Relaxed structures from a DFT study of an adatom of Y on free-standing monolayer 2H-MoSe2

They can include metastable forms and reference structures, such as a clean host or a free molecule. Learned potentials proposed many of the starting structures, and made any amorphous part.

A slab (Mo36Se72Y, charge +2, net moment 1 μB), relaxed in r2SCAN+rVV10:
109
Lattice="19.822 0 0 -9.911 17.1663 0 0 0 19" pbc="T T F"
Se 3.308 1.91 6.914
Se 6.604 1.912 6.89
Se 9.911 1.912 6.876
Se 13.217 1.912 6.89
Se 16.516 1.907 6.918
Se -1.655 4.757 6.905
Se 1.656 4.755 6.906
Se 4.958 4.763 6.89
Se 8.26 4.769 6.875
Se 11.562 4.769 6.875
Se 14.864 4.763 6.89
Se -3.307 7.624 6.879
Se 0 7.617 6.885
Se 3.307 7.624 6.879
Se 6.611 7.627 6.877
Se 9.911 7.628 6.876
Se 13.211 7.627 6.876
Se -4.961 10.49 6.879
Se -1.654 10.488 6.874
Se 1.655 10.489 6.874
Se 4.962 10.489 6.88
Se 8.265 10.489 6.892
Se 11.557 10.49 6.891
Se -6.619 13.353 6.906
Se -3.314 13.357 6.884
Se 0.001 13.354 6.874
Se 3.315 13.357 6.885
Se 6.623 13.353 6.909
Se 9.909 13.35 6.921
Se -4.964 16.222 6.905
Se -1.654 16.217 6.877
Se 1.654 16.218 6.878
Se 4.965 16.224 6.908
Se 0.001 1.892 6.97
Se -8.27 16.22 6.97
Se 8.268 16.217 6.971
Mo 6.617 0.005 8.549
Mo 9.911 0.004 8.535
Mo 8.263 2.866 8.539
Mo 11.558 2.866 8.539
Mo 3.313 5.726 8.55
Mo 6.614 5.722 8.539
Mo 9.911 5.721 8.535
Mo 13.208 5.723 8.539
Mo 16.51 5.726 8.55
Mo -1.654 8.581 8.536
Mo 1.655 8.581 8.536
Mo 4.959 8.58 8.536
Mo 8.261 8.576 8.54
Mo 11.561 8.577 8.54
Mo 14.863 8.58 8.536
Mo -3.306 11.443 8.536
Mo 0 11.444 8.53
Mo 3.307 11.443 8.536
Mo -1.652 14.308 8.535
Mo 1.653 14.308 8.535
Mo 3.324 0.026 8.59
Mo 13.205 0.005 8.55
Mo 16.497 0.02 8.594
Mo 1.684 2.864 8.591
Mo 4.964 2.865 8.566
Mo 14.856 2.866 8.565
Mo 18.143 2.87 8.589
Mo -0.001 5.716 8.558
Mo 6.608 11.433 8.552
Mo 9.911 11.432 8.567
Mo 13.215 11.434 8.551
Mo -4.96 14.307 8.557
Mo 4.961 14.308 8.559
Mo 8.263 14.278 8.597
Mo 11.561 14.276 8.592
Mo 9.909 17.164 8.643
Se 6.63 1.912 10.209
Se 9.911 1.909 10.196
Se 13.191 1.913 10.209
Se 16.485 1.931 10.248
Se -1.668 4.803 10.223
Se 1.671 4.801 10.22
Se 4.972 4.785 10.21
Se 8.265 4.771 10.197
Se 11.556 4.772 10.197
Se 14.85 4.786 10.209
Se -3.308 7.64 10.199
Se 0 7.64 10.199
Se 3.308 7.64 10.199
Se 6.609 7.627 10.197
Se 9.911 7.621 10.198
Se 13.213 7.627 10.197
Se -4.947 10.48 10.199
Se -1.649 10.491 10.191
Se 1.65 10.491 10.191
Se 4.947 10.479 10.2
Se 8.253 10.466 10.211
Se 11.57 10.467 10.21
Se -6.583 13.318 10.225
Se -3.294 13.346 10.198
Se 0 13.349 10.19
Se 3.294 13.346 10.199
Se 6.583 13.316 10.225
Se 9.915 13.31 10.249
Se -4.916 16.212 10.219
Se -1.639 16.211 10.198
Se 1.638 16.211 10.199
Se 4.914 16.21 10.223
Se 3.336 1.925 10.25
Se 0.001 1.978 10.268
Se -8.192 16.177 10.264
Se 8.189 16.174 10.26
Y 0.035 0.018 12.126

A slab (Mo36Se72Y, charge +2, net moment 1 μB), relaxed in r2SCAN+rVV10:
109
Lattice="19.822 0 0 -9.911 17.1663 0 0 0 19" pbc="T T F"
Se 6.61 1.903 7.011
Se 9.92 1.905 7.014
Se 1.649 4.768 7.043
Se 4.958 4.765 6.999
Se 8.266 4.764 6.989
Se 11.572 4.763 7.016
Se -3.303 7.608 7.041
Se -0.007 7.611 7.032
Se 3.301 7.631 6.993
Se 6.611 7.627 6.98
Se 9.918 7.626 6.989
Se 13.221 7.623 7.013
Se -4.959 10.492 7.019
Se -1.657 10.485 7.017
Se 1.649 10.492 7.005
Se 4.953 10.492 6.993
Se 8.264 10.49 6.999
Se 11.568 10.491 7.01
Se -6.628 13.371 7.049
Se -3.316 13.359 7.026
Se 0.002 13.359 7.018
Se 3.316 13.367 7.033
Se 6.606 13.355 7.043
Se -4.982 16.222 7.05
Se -1.655 16.215 7.02
Se 1.67 16.223 7.042
Se 3.307 1.899 7.052
Se 13.232 1.911 7.069
Se -1.655 4.722 7.118
Se 14.872 4.751 7.069
Se 9.919 13.354 7.052
Se -8.317 16.246 7.148
Se 4.994 16.239 7.118
Se -0.009 1.903 7.185
Se 16.538 1.896 7.195
Se 8.258 16.223 7.184
Mo 6.615 5.725 8.646
Mo 4.96 8.581 8.645
Mo 8.261 8.575 8.645
Mo 3.311 0.014 8.743
Mo 6.609 0.004 8.684
Mo 9.908 0.004 8.682
Mo 13.207 0.005 8.736
Mo 1.72 2.899 8.732
Mo 4.977 2.871 8.679
Mo 8.263 2.866 8.661
Mo 11.549 2.867 8.692
Mo 0.008 5.729 8.727
Mo 3.322 5.738 8.668
Mo 9.909 5.723 8.655
Mo 13.203 5.731 8.692
Mo 16.51 5.726 8.736
Mo -1.652 8.584 8.687
Mo 1.658 8.585 8.666
Mo 11.561 8.578 8.66
Mo 14.861 8.584 8.681
Mo -3.306 11.445 8.677
Mo 0 11.444 8.669
Mo 3.305 11.439 8.666
Mo 6.603 11.42 8.668
Mo 9.913 11.421 8.679
Mo 13.212 11.441 8.683
Mo 8.26 14.227 8.732
Mo -4.961 14.308 8.7
Mo -1.653 14.308 8.677
Mo 1.652 14.305 8.687
Mo 4.954 14.295 8.726
Mo 11.554 14.292 8.744
Mo 14.823 2.886 8.769
Mo 19.793 0.017 8.86
Mo -1.641 2.88 8.851
Mo 6.596 17.147 8.851
Se 6.63 1.918 10.333
Se 9.889 1.913 10.337
Se 4.984 4.791 10.322
Se 8.258 4.777 10.312
Se 11.534 4.785 10.338
Se 3.323 7.648 10.318
Se 6.612 7.627 10.303
Se 9.903 7.626 10.312
Se 13.199 7.646 10.336
Se 0.015 7.663 10.349
Se -4.955 10.491 10.338
Se -1.65 10.499 10.334
Se 1.653 10.49 10.324
Se 4.949 10.465 10.318
Se 8.254 10.454 10.322
Se 11.565 10.465 10.332
Se -3.297 13.348 10.341
Se -0.006 13.345 10.335
Se 3.282 13.322 10.35
Se -1.652 16.212 10.339
Se 3.384 1.933 10.381
Se 13.14 1.916 10.39
Se 1.71 4.835 10.367
Se 14.821 4.828 10.39
Se -1.648 4.851 10.425
Se -3.311 7.663 10.359
Se -6.591 13.328 10.366
Se 6.578 13.267 10.367
Se 9.929 13.269 10.38
Se -8.221 16.19 10.432
Se -4.927 16.21 10.366
Se 1.619 16.202 10.359
Se 4.885 16.168 10.425
Se 16.4 1.975 10.487
Se 0.167 2.06 10.505
Se 8.21 15.992 10.503
Y 18.266 0.897 12.02

A slab (Mo36Se72Y, charge +2, net moment 3 μB), relaxed in r2SCAN+rVV10:
109
Lattice="19.822 0 0 -9.911 17.1663 0 0 0 19" pbc="T T F"
Se 0.005 1.899 6.939
Se 3.301 1.911 6.891
Se 6.599 1.911 6.871
Se 9.911 1.912 6.859
Se 13.22 1.908 6.868
Se 16.513 1.91 6.877
Se -1.649 4.758 6.882
Se 1.652 4.762 6.886
Se 4.956 4.766 6.875
Se 8.259 4.768 6.86
Se 11.56 4.77 6.858
Se 14.868 4.767 6.869
Se -3.306 7.627 6.861
Se 0.003 7.623 6.871
Se 3.307 7.624 6.866
Se 6.607 7.63 6.864
Se 9.912 7.633 6.86
Se 13.214 7.628 6.859
Se -4.956 10.493 6.862
Se -1.65 10.487 6.86
Se 1.653 10.489 6.862
Se 4.961 10.493 6.866
Se 8.264 10.492 6.876
Se 11.555 10.495 6.872
Se -6.608 13.35 6.879
Se -3.311 13.355 6.866
Se 0.004 13.355 6.859
Se 3.314 13.353 6.87
Se 6.613 13.354 6.887
Se 9.907 13.355 6.89
Se -8.272 16.219 6.938
Se -4.954 16.218 6.878
Se -1.652 16.213 6.862
Se 1.653 16.215 6.861
Se 4.965 16.219 6.882
Se 8.272 16.213 6.938
Mo 6.618 0.003 8.53
Mo 9.911 0.005 8.519
Mo 13.207 0.001 8.528
Mo 4.957 2.865 8.545
Mo 8.26 2.862 8.523
Mo 11.564 2.865 8.521
Mo 14.861 2.866 8.54
Mo -3.305 5.727 8.528
Mo 0.001 5.722 8.541
Mo 3.308 5.725 8.536
Mo 6.615 5.724 8.526
Mo 9.91 5.726 8.519
Mo 13.209 5.721 8.521
Mo -4.957 8.585 8.52
Mo -1.655 8.581 8.522
Mo 1.658 8.583 8.525
Mo 4.956 8.586 8.525
Mo 8.26 8.577 8.526
Mo 11.565 8.581 8.523
Mo -3.299 11.443 8.521
Mo 0 11.447 8.519
Mo 3.304 11.441 8.525
Mo 6.609 11.437 8.536
Mo 9.91 11.446 8.545
Mo 13.216 11.434 8.531
Mo -4.955 14.308 8.537
Mo -1.65 14.303 8.521
Mo 1.655 14.307 8.522
Mo 4.957 14.308 8.541
Mo -0.003 0.003 8.61
Mo 3.33 0.013 8.557
Mo 16.507 0.028 8.554
Mo 1.679 2.874 8.572
Mo 18.138 2.858 8.554
Mo 8.261 14.277 8.572
Mo 11.565 14.275 8.558
Se 3.325 1.911 10.225
Se 6.621 1.91 10.191
Se 9.913 1.911 10.18
Se 13.201 1.909 10.188
Se 16.492 1.922 10.225
Se -1.666 4.786 10.197
Se 1.664 4.8 10.209
Se 4.969 4.781 10.194
Se 8.266 4.768 10.182
Se 11.558 4.771 10.18
Se 14.858 4.782 10.187
Se -3.309 7.636 10.183
Se 0 7.641 10.186
Se 3.309 7.637 10.188
Se 6.607 7.629 10.185
Se 9.914 7.627 10.183
Se 13.216 7.627 10.18
Se -4.947 10.485 10.183
Se -1.648 10.49 10.18
Se 1.648 10.493 10.182
Se 4.951 10.485 10.188
Se 8.258 10.474 10.195
Se 11.567 10.477 10.191
Se -6.585 13.323 10.203
Se -3.296 13.347 10.184
Se 3.297 13.347 10.187
Se 6.585 13.325 10.207
Se 9.918 13.334 10.226
Se 0.002 13.352 10.18
Se -4.92 16.211 10.203
Se -1.64 16.209 10.182
Se 1.643 16.213 10.182
Se 4.932 16.22 10.197
Se 0.008 1.962 10.252
Se -8.208 16.183 10.25
Se 8.217 16.179 10.251
Y -9.88 17.149 12.142

A slab (Mo36Se72Y, net moment 3 μB), relaxed in r2SCAN+rVV10:
109
Lattice="19.822 0 0 -9.911 17.1663 0 0 0 19" pbc="T T F"
Se 3.308 1.909 6.85
Se 9.912 1.907 6.844
Se 13.22 1.908 6.849
Se 16.518 1.909 6.849
Se 4.955 4.765 6.85
Se 8.26 4.768 6.842
Se 11.564 4.768 6.841
Se 14.868 4.766 6.849
Se -3.303 7.63 6.846
Se 3.303 7.629 6.846
Se 6.608 7.628 6.844
Se 9.911 7.628 6.842
Se 13.214 7.629 6.843
Se -4.956 10.491 6.846
Se -1.651 10.491 6.847
Se 1.652 10.491 6.846
Se 4.955 10.491 6.846
Se 8.261 10.491 6.849
Se 11.56 10.492 6.849
Se 0.001 13.352 6.846
Se -1.651 16.212 6.846
Se 1.654 16.212 6.846
Se 0.002 1.894 6.899
Se 6.605 1.908 6.85
Se -1.651 4.767 6.856
Se 1.653 4.766 6.856
Se 0 7.624 6.852
Se 9.912 13.347 6.85
Se -6.609 13.351 6.856
Se -3.308 13.355 6.852
Se 3.309 13.355 6.852
Se 6.61 13.352 6.856
Se -8.27 16.218 6.9
Se -4.957 16.214 6.857
Se 4.959 16.214 6.855
Se 8.272 16.219 6.899
Mo 3.322 0.022 8.522
Mo 6.614 0.001 8.507
Mo 9.912 0 8.502
Mo 13.211 0.001 8.507
Mo 16.502 0.022 8.521
Mo 1.681 2.865 8.521
Mo 4.956 2.861 8.513
Mo 8.262 2.863 8.502
Mo 11.563 2.863 8.501
Mo 14.869 2.861 8.512
Mo 18.144 2.865 8.522
Mo -3.307 5.727 8.506
Mo 0.001 5.72 8.515
Mo 3.309 5.726 8.507
Mo 6.611 5.721 8.502
Mo 9.912 5.721 8.499
Mo 13.212 5.722 8.501
Mo -4.956 8.583 8.502
Mo -1.652 8.585 8.505
Mo 1.652 8.585 8.505
Mo 4.957 8.582 8.502
Mo 8.261 8.579 8.501
Mo 11.561 8.58 8.501
Mo -3.303 11.444 8.505
Mo 0.001 11.445 8.504
Mo 3.303 11.444 8.505
Mo 6.606 11.438 8.507
Mo 9.911 11.443 8.513
Mo 13.216 11.438 8.507
Mo -4.957 14.305 8.515
Mo -1.649 14.305 8.505
Mo 1.652 14.305 8.505
Mo 4.958 14.307 8.514
Mo 8.27 14.279 8.522
Mo 11.554 14.277 8.522
Mo 0.001 0 8.572
Se 3.317 1.915 10.196
Se 6.616 1.91 10.164
Se 9.913 1.909 10.158
Se 13.209 1.91 10.163
Se 16.508 1.914 10.195
Se 0.001 1.953 10.227
Se -1.663 4.785 10.173
Se 1.664 4.785 10.173
Se 4.963 4.774 10.164
Se 8.263 4.769 10.159
Se 11.561 4.769 10.158
Se 14.861 4.774 10.163
Se -3.306 7.634 10.162
Se 0 7.634 10.164
Se 3.306 7.634 10.162
Se 6.609 7.628 10.159
Se 9.911 7.625 10.158
Se 13.213 7.628 10.158
Se -4.953 10.486 10.162
Se -1.65 10.492 10.163
Se 1.651 10.492 10.163
Se 4.953 10.486 10.161
Se 8.257 10.481 10.164
Se 11.564 10.481 10.164
Se -6.598 13.332 10.174
Se -3.299 13.35 10.164
Se 6.599 13.332 10.173
Se 9.912 13.336 10.195
Se 0.001 13.351 10.163
Se 3.301 13.35 10.164
Se -8.219 16.189 10.222
Se -4.934 16.214 10.173
Se -1.646 16.213 10.162
Se 1.648 16.213 10.162
Se 4.937 16.215 10.173
Se 8.22 16.19 10.222
Y 19.82 -0.001 12.159

A slab (Mo36Se72Y, net moment 1 μB), relaxed in r2SCAN+rVV10:
109
Lattice="19.822 0 0 -9.911 17.1663 0 0 0 19" pbc="T T F"
Se 9.911 1.907 6.842
Se 4.955 4.765 6.85
Se 8.26 4.767 6.841
Se 11.563 4.767 6.841
Se 14.868 4.765 6.85
Se -3.302 7.63 6.846
Se 3.303 7.63 6.845
Se 6.608 7.629 6.843
Se 9.911 7.628 6.842
Se 13.215 7.629 6.843
Se -4.956 10.492 6.848
Se -1.652 10.492 6.846
Se 1.653 10.492 6.846
Se 4.956 10.492 6.848
Se 0 13.353 6.847
Se -1.653 16.213 6.846
Se 1.654 16.213 6.846
Se 0 1.894 6.908
Se 3.308 1.909 6.852
Se 6.604 1.907 6.851
Se 13.219 1.908 6.851
Se 16.515 1.909 6.852
Se -1.65 4.765 6.861
Se 1.651 4.765 6.861
Se 0 7.627 6.851
Se 8.262 10.491 6.854
Se 11.56 10.491 6.854
Se -6.612 13.352 6.863
Se -3.31 13.356 6.854
Se 3.311 13.356 6.854
Se 6.612 13.352 6.863
Se 9.912 13.351 6.866
Se -8.28 16.22 6.917
Se -4.965 16.217 6.864
Se 4.966 16.217 6.864
Se 8.282 16.22 6.917
Mo 3.317 0.03 8.529
Mo 6.614 0.001 8.508
Mo 9.911 0.002 8.502
Mo 13.209 0.002 8.509
Mo 16.506 0.03 8.529
Mo 1.684 2.861 8.525
Mo 4.957 2.862 8.514
Mo 8.262 2.862 8.501
Mo 11.561 2.862 8.501
Mo 14.866 2.861 8.514
Mo 18.139 2.862 8.525
Mo -3.308 5.728 8.507
Mo 0 5.728 8.517
Mo 3.309 5.729 8.507
Mo 6.611 5.722 8.501
Mo 9.911 5.721 8.498
Mo 13.211 5.722 8.501
Mo -4.956 8.582 8.502
Mo -1.651 8.586 8.505
Mo 1.652 8.586 8.505
Mo 4.957 8.582 8.502
Mo 8.261 8.577 8.502
Mo 11.562 8.577 8.503
Mo -6.605 11.437 8.512
Mo -3.301 11.445 8.506
Mo 0 11.446 8.503
Mo 3.303 11.445 8.506
Mo 6.606 11.437 8.511
Mo 9.911 11.44 8.518
Mo -4.959 14.302 8.52
Mo -1.65 14.306 8.505
Mo 1.651 14.306 8.505
Mo 4.96 14.302 8.52
Mo 8.263 14.269 8.539
Mo 11.559 14.269 8.539
Mo 0 0.014 8.594
Se 3.323 1.921 10.204
Se 6.617 1.91 10.164
Se 9.911 1.909 10.16
Se 13.205 1.91 10.165
Se 16.5 1.921 10.204
Se 0.001 1.974 10.249
Se -1.664 4.788 10.172
Se 1.665 4.788 10.172
Se 4.963 4.776 10.164
Se 8.263 4.769 10.158
Se 11.56 4.769 10.158
Se 14.859 4.776 10.164
Se -3.305 7.635 10.162
Se 0.001 7.639 10.166
Se 3.306 7.635 10.162
Se 6.608 7.627 10.159
Se 9.911 7.623 10.159
Se 13.214 7.627 10.159
Se -4.95 10.484 10.163
Se -1.649 10.492 10.163
Se 1.65 10.492 10.163
Se 4.951 10.483 10.163
Se 8.256 10.475 10.167
Se 11.566 10.475 10.167
Se -6.589 13.325 10.184
Se -3.297 13.349 10.166
Se 3.298 13.35 10.166
Se 6.589 13.325 10.184
Se 9.911 13.323 10.205
Se 0 13.351 10.162
Se -8.219 16.174 10.23
Se -4.936 16.216 10.174
Se -1.646 16.213 10.163
Se 1.647 16.213 10.163
Se 4.937 16.216 10.174
Se 8.219 16.174 10.228
Y 0 0.038 12.159

A slab (Mo36Se72Y, net moment 3 μB), relaxed in r2SCAN+rVV10:
109
Lattice="19.822 0 0 -9.911 17.1663 0 0 0 19" pbc="T T F"
Se 8.26 4.764 6.941
Se 6.604 7.631 6.942
Se 9.915 7.631 6.942
Se 3.301 1.894 7.001
Se 6.606 1.897 6.963
Se 9.913 1.897 6.963
Se 13.218 1.894 7
Se 1.64 4.772 7.001
Se 4.95 4.765 6.955
Se 11.569 4.765 6.955
Se 14.879 4.772 7.001
Se -3.294 7.609 7.001
Se -0.009 7.609 7.001
Se 3.295 7.632 6.963
Se 13.225 7.632 6.963
Se -4.951 10.492 6.978
Se -1.651 10.484 6.987
Se 1.648 10.492 6.978
Se 4.949 10.497 6.963
Se 8.26 10.497 6.956
Se 11.571 10.497 6.963
Se -6.62 13.369 7.001
Se -3.308 13.354 6.987
Se 0.006 13.354 6.987
Se 3.317 13.369 7.001
Se 6.598 13.36 7.001
Se 9.921 13.36 7.001
Se -4.977 16.214 7.001
Se -1.651 16.207 6.978
Se 1.674 16.214 7.001
Se -0.017 1.897 7.139
Se 16.537 1.897 7.139
Se -1.651 4.702 7.096
Se -8.316 16.245 7.097
Se 5.013 16.245 7.097
Se 8.26 16.233 7.139
Mo 6.61 -0.001 8.636
Mo 9.909 -0.001 8.636
Mo 4.973 2.866 8.627
Mo 8.26 2.862 8.609
Mo 11.546 2.866 8.627
Mo 3.317 5.733 8.628
Mo 6.612 5.724 8.599
Mo 9.908 5.724 8.599
Mo 13.202 5.733 8.627
Mo -4.956 8.585 8.636
Mo 1.653 8.585 8.636
Mo 4.957 8.582 8.609
Mo 8.26 8.579 8.6
Mo 11.562 8.582 8.609
Mo -6.605 11.442 8.636
Mo -3.303 11.444 8.64
Mo 0 11.444 8.64
Mo 3.303 11.442 8.636
Mo 6.604 11.427 8.628
Mo 9.915 11.426 8.628
Mo -1.651 14.304 8.64
Mo 3.316 0.005 8.69
Mo 13.203 0.005 8.69
Mo 1.713 2.896 8.669
Mo 14.806 2.895 8.669
Mo 0.011 5.729 8.69
Mo 16.508 5.729 8.69
Mo -1.651 8.584 8.655
Mo 8.259 14.236 8.67
Mo -4.954 14.304 8.655
Mo 1.651 14.304 8.655
Mo 4.955 14.292 8.69
Mo 11.565 14.292 8.691
Mo 16.536 0.009 8.819
Mo 19.805 0.009 8.819
Mo 18.171 2.841 8.819
Se 3.371 1.928 10.325
Se 6.625 1.916 10.281
Se 9.894 1.916 10.281
Se 13.148 1.927 10.325
Se 1.703 4.815 10.325
Se 4.981 4.782 10.274
Se 8.26 4.775 10.258
Se 11.539 4.782 10.274
Se 14.816 4.815 10.325
Se 3.321 7.64 10.281
Se 6.614 7.625 10.258
Se 9.905 7.625 10.258
Se 13.198 7.64 10.281
Se -3.314 7.656 10.318
Se 0.011 7.656 10.318
Se -4.957 10.489 10.294
Se -1.651 10.497 10.303
Se 1.654 10.489 10.294
Se 4.955 10.47 10.281
Se 8.26 10.462 10.275
Se 11.564 10.47 10.281
Se -6.589 13.329 10.318
Se -3.297 13.347 10.303
Se -0.006 13.347 10.302
Se 3.286 13.329 10.318
Se 6.592 13.283 10.326
Se 9.927 13.283 10.326
Se -4.926 16.208 10.318
Se -1.651 16.214 10.294
Se 1.624 16.208 10.318
Se -1.651 4.828 10.383
Se -8.206 16.182 10.383
Se 4.904 16.182 10.383
Se 0.173 2.006 10.507
Se 16.346 2.007 10.507
Se 8.26 16.014 10.508
Y 18.17 0.955 12.059

A slab (Mo36Se72Y, net moment 3 μB), relaxed in r2SCAN+rVV10:
109
Lattice="19.822 0 0 -9.911 17.1663 0 0 0 19" pbc="T T F"
Se 0.001 1.938 6.926
Se 3.3 1.911 6.935
Se 6.604 1.905 6.914
Se 9.912 1.906 6.903
Se 13.22 1.905 6.914
Se 16.524 1.912 6.935
Se -1.65 4.77 6.935
Se 1.652 4.77 6.935
Se 4.953 4.771 6.914
Se 8.259 4.769 6.903
Se 11.565 4.769 6.904
Se 14.871 4.771 6.914
Se -3.299 7.631 6.919
Se 0.001 7.63 6.923
Se 3.301 7.631 6.918
Se 6.604 7.631 6.914
Se 9.912 7.634 6.914
Se 13.219 7.631 6.914
Se -4.953 10.49 6.935
Se -1.65 10.49 6.923
Se 1.652 10.49 6.923
Se 4.954 10.49 6.934
Se 8.254 10.493 6.935
Se 11.569 10.493 6.935
Se -6.579 13.336 6.925
Se -3.302 13.35 6.934
Se 0.001 13.347 6.918
Se 3.304 13.35 6.934
Se 6.581 13.336 6.925
Se -4.954 16.206 6.934
Se -1.651 16.208 6.913
Se 1.652 16.208 6.913
Se 4.956 16.207 6.934
Se 9.912 13.37 7.006
Se -8.275 16.203 7.006
Se 8.276 16.203 7.006
Mo 3.348 0.025 8.599
Mo 6.619 -0.001 8.577
Mo 9.912 0.002 8.566
Mo 13.204 0 8.577
Mo 16.476 0.025 8.599
Mo 0.001 0.127 8.628
Mo -1.645 2.873 8.606
Mo 1.647 2.873 8.605
Mo 4.962 2.871 8.577
Mo 8.262 2.862 8.561
Mo 11.561 2.862 8.562
Mo 14.862 2.871 8.577
Mo -3.306 5.73 8.579
Mo 0.001 5.732 8.588
Mo 3.308 5.73 8.579
Mo 6.61 5.721 8.566
Mo 9.912 5.72 8.562
Mo 13.213 5.721 8.566
Mo -4.949 8.576 8.579
Mo -1.65 8.584 8.58
Mo 1.652 8.584 8.58
Mo 4.951 8.576 8.578
Mo 8.254 8.574 8.577
Mo 11.57 8.574 8.577
Mo -6.592 11.444 8.605
Mo -3.294 11.439 8.587
Mo 0.001 11.443 8.58
Mo 3.296 11.439 8.587
Mo 6.594 11.444 8.605
Mo 9.912 11.395 8.599
Mo -8.147 14.241 8.627
Mo 8.149 14.241 8.628
Mo -4.947 14.294 8.605
Mo -1.642 14.304 8.578
Mo 1.644 14.304 8.578
Mo 4.949 14.294 8.605
Se 6.62 1.914 10.226
Se 9.912 1.911 10.219
Se 13.203 1.914 10.226
Se -1.659 4.792 10.245
Se 1.661 4.792 10.245
Se 4.966 4.777 10.231
Se 8.264 4.766 10.22
Se 11.56 4.766 10.22
Se 14.858 4.777 10.231
Se -3.301 7.631 10.238
Se 0.001 7.637 10.242
Se 3.303 7.63 10.238
Se 6.605 7.617 10.231
Se 9.912 7.616 10.227
Se 13.219 7.617 10.231
Se -4.938 10.472 10.245
Se -1.644 10.487 10.241
Se 1.646 10.487 10.241
Se 4.94 10.472 10.245
Se -3.278 13.347 10.244
Se 0.001 13.35 10.238
Se 3.28 13.347 10.244
Se -1.639 16.216 10.231
Se 1.641 16.216 10.231
Se 3.33 1.937 10.252
Se 16.494 1.938 10.252
Se 0.001 1.983 10.314
Se 8.246 10.454 10.252
Se 11.577 10.454 10.252
Se -6.54 13.313 10.313
Se 6.542 13.313 10.313
Se 9.912 13.291 10.26
Se -8.205 16.243 10.257
Se -4.916 16.219 10.252
Se 4.918 16.219 10.251
Se 8.206 16.243 10.258
Y 9.912 15.262 12.097

A slab (Mo36Se72Y, charge +1, net moment 2 μB), relaxed in r2SCAN+rVV10:
109
Lattice="19.822 0 0 -9.911 17.1663 0 0 0 19" pbc="T T F"
Se 0.001 1.89 6.931
Se 3.309 1.902 6.886
Se 6.606 1.909 6.871
Se 9.911 1.909 6.863
Se 13.217 1.909 6.871
Se 16.514 1.903 6.885
Se -1.654 4.767 6.872
Se 1.655 4.767 6.872
Se 4.957 4.762 6.869
Se 8.26 4.767 6.859
Se 11.563 4.767 6.859
Se 14.866 4.762 6.869
Se -3.305 7.628 6.859
Se 0.001 7.624 6.864
Se 3.306 7.628 6.859
Se 6.609 7.627 6.857
Se 9.911 7.626 6.856
Se 13.214 7.626 6.857
Se -4.957 10.491 6.859
Se -1.653 10.492 6.858
Se 1.654 10.492 6.858
Se 4.958 10.491 6.859
Se 8.262 10.489 6.865
Se 11.561 10.489 6.865
Se 9.911 13.346 6.876
Se -6.615 13.355 6.879
Se -3.31 13.357 6.868
Se 0.001 13.355 6.861
Se 3.311 13.358 6.868
Se 6.616 13.355 6.88
Se -8.268 16.223 6.932
Se -4.961 16.22 6.885
Se -1.653 16.216 6.865
Se 1.654 16.216 6.865
Se 4.962 16.22 6.885
Se 8.269 16.223 6.932
Mo 6.615 0.004 8.532
Mo 9.912 0.002 8.522
Mo 13.208 0.004 8.532
Mo 1.68 2.876 8.547
Mo 4.962 2.862 8.538
Mo 8.262 2.864 8.522
Mo 11.561 2.864 8.522
Mo 14.861 2.862 8.538
Mo 18.143 2.875 8.547
Mo 0.001 5.721 8.53
Mo 3.309 5.727 8.525
Mo 6.612 5.722 8.519
Mo 9.911 5.721 8.516
Mo 13.211 5.722 8.519
Mo 16.513 5.727 8.524
Mo -1.653 8.585 8.517
Mo 1.654 8.585 8.517
Mo 4.959 8.582 8.516
Mo 8.261 8.578 8.517
Mo 11.562 8.578 8.517
Mo 14.864 8.582 8.516
Mo -3.305 11.443 8.519
Mo 0.001 11.445 8.516
Mo 3.306 11.444 8.519
Mo 6.607 11.436 8.524
Mo 9.912 11.435 8.532
Mo 13.216 11.436 8.524
Mo -4.957 14.307 8.536
Mo -1.651 14.307 8.522
Mo 1.652 14.307 8.522
Mo 4.958 14.307 8.537
Mo 8.273 14.28 8.548
Mo 11.55 14.28 8.548
Mo 3.322 0.017 8.566
Mo 16.501 0.017 8.566
Mo -9.91 17.162 8.607
Se 3.321 1.926 10.218
Se 6.622 1.913 10.19
Se 9.912 1.91 10.18
Se 13.201 1.913 10.19
Se 16.503 1.926 10.218
Se 0 1.976 10.243
Se -1.664 4.798 10.194
Se 1.665 4.798 10.195
Se 4.966 4.78 10.184
Se 8.263 4.772 10.177
Se 11.56 4.772 10.177
Se 14.857 4.78 10.184
Se -3.307 7.638 10.176
Se 0.001 7.638 10.177
Se 3.308 7.638 10.176
Se 6.609 7.628 10.175
Se 9.912 7.625 10.175
Se 13.214 7.628 10.175
Se -4.951 10.483 10.177
Se -1.65 10.491 10.174
Se 1.652 10.491 10.174
Se 4.953 10.483 10.177
Se 8.256 10.474 10.181
Se 11.567 10.474 10.181
Se -6.597 13.327 10.191
Se -3.297 13.346 10.182
Se 0.001 13.349 10.178
Se 3.299 13.346 10.182
Se 6.599 13.327 10.192
Se 9.912 13.317 10.215
Se -8.203 16.184 10.235
Se -4.923 16.21 10.2
Se -1.642 16.211 10.183
Se 1.643 16.211 10.183
Se 4.924 16.21 10.2
Se 8.204 16.185 10.235
Y 0.002 0.052 12.144
